Relaxed crystal structures

Sr4Hf3O10 (I4/mmm), relaxed in r2SCAN:
{"group": "I4/mmm", "cell": {"a": 4.112, "c": 29.121}, "sites": [["Sr", "4e", 0, 0, 0.2957], ["Sr", "4e", 0, 0, 0.4303], ["Hf", "2a", 0, 0, 0], ["Hf", "4e", 0, 0, 0.1424], ["O", "4c", 0, 0.5, 0], ["O", "4e", 0, 0, 0.0708], ["O", "4e", 0, 0, 0.2132], ["O", "8g", 0, 0.5, 0.1409]]}
